Relaxed surfaces of Ba7In4Zn2Sn6Br2 (R-3m)

Miller indices refer to the conventional cell with roughly a = 4.8 Å, c = 104.5 Å. A slab's termination, or an adsorbate's site, needn't be the most stable one. Unless it was free, the lattice is the bulk crystal's, which may come from another functional.

A (1 1 -2 15) slab (35 Ba, 10 Br, 20 In, 30 Sn and 10 Zn atoms), relaxed in r2SCAN+rVV10 with the first 35 atoms held:
105
Lattice="8.4178 0 0 -1.403 36.7662 0 0 0 26.8085" pbc="T T F"
Sn 5.612 11.377 11.588
Ba 7.015 19.437 11.835
Br 7.015 4.837 11.873
In 0 12.164 11.864
Zn 0 27 11.909
Sn 5.612 26.963 11.896
Ba 7.015 34.694 12.028
Ba 2.806 13.944 12.487
Br 4.209 7.035 12.642
Zn 1.403 21.638 12.606
Sn 4.209 21.675 12.619
Ba 2.806 29.202 12.68
In 1.403 36.474 12.651
Sn 5.612 0.495 12.927
Ba 7.015 8.422 13.128
In 0 15.735 13.114
Sn 5.612 16.518 13.388
Ba 7.015 23.918 13.404
Sn 0 31.317 13.421
Ba 0 2.647 13.681
In 5.612 32.1 13.695
Sn 1.403 10.574 13.881
Ba 2.806 18.633 14.129
Br 2.806 4.034 14.166
In 4.209 11.361 14.157
Sn 1.403 26.16 14.19
Zn 4.209 26.197 14.202
Ba 2.806 33.891 14.322
Ba 7.015 13.141 14.78
Br 0 6.232 14.936
Zn 5.612 20.835 14.9
Sn 0 20.872 14.912
In 5.612 35.671 14.945
Ba 7.015 28.399 14.973
Sn 0 36.458 15.221
Br 4.449 9.012 7.75
Ba 2.71 15.714 7.969
Sn 5.749 1.956 8.052
Sn 4.184 24.105 8.299
Ba 2.579 30.85 8.333
In 2.979 2.005 8.385
Ba 7.043 10.479 8.522
In -0.026 18.254 8.479
Sn 5.545 17.822 8.565
In 5.596 33.154 8.638
Zn 1.707 23.372 8.711
Sn -0.008 33.066 8.831
Ba 7.167 25.459 8.92
Ba -0.044 4.334 9.051
Sn 1.407 12.521 9.324
Br 2.754 5.787 9.378
In 4.226 12.727 9.359
Ba 2.996 20.279 9.392
Ba 2.73 35.409 9.449
Zn 3.861 26.704 9.613
Sn 1.37 27.77 9.707
Br -0.264 7.893 9.985
Ba 7.081 14.818 10.019
Sn -0.109 22.347 10.335
In 6.911 0.924 10.4
Zn 5.493 22.721 10.388
Ba 2.824 9.095 10.47
Ba 7.049 29.983 10.451
Sn 1.365 1.322 10.632
In 4.24 16.92 10.93
Sn 1.373 17.24 11.015
Sn 4.256 32.263 11.145
In 1.385 32.751 11.341
Ba 4.141 3.715 11.366
Ba 2.651 24.613 11.499
Ba 2.961 23.222 15.31
Ba 2.874 7.354 15.443
In 4.227 15.084 15.467
Sn 1.356 15.572 15.663
Sn 4.239 30.595 15.794
In 1.372 30.915 15.878
Sn 5.65 9.747 16.176
Ba 4.19 1.974 16.339
In 0.104 10.145 16.409
Ba 6.981 17.852 16.358
Zn 0.119 25.114 16.421
Sn 5.721 25.488 16.474
Br 7.279 3.176 16.824
Ba 6.949 33.017 16.789
Sn 4.242 20.065 17.102
Zn 1.751 21.131 17.196
Br 4.261 5.282 17.43
Ba 2.882 12.426 17.36
Ba 2.616 27.556 17.416
In 1.386 35.108 17.449
Sn 4.205 35.314 17.485
Ba 7.058 6.735 17.758
Ba 6.862 22.376 17.889
Sn 5.62 14.769 17.978
Zn 3.905 24.463 18.097
In 0.016 14.681 18.17
Sn 0.067 30.013 18.244
Ba 8.389 0.59 18.287
In 5.638 29.581 18.329
In 4.036 9.064 18.424
Ba 3.033 16.985 18.475
Sn 1.428 23.73 18.51
Sn 1.265 9.113 18.756
Ba 2.902 32.121 18.839
Br 2.566 2.057 19.059
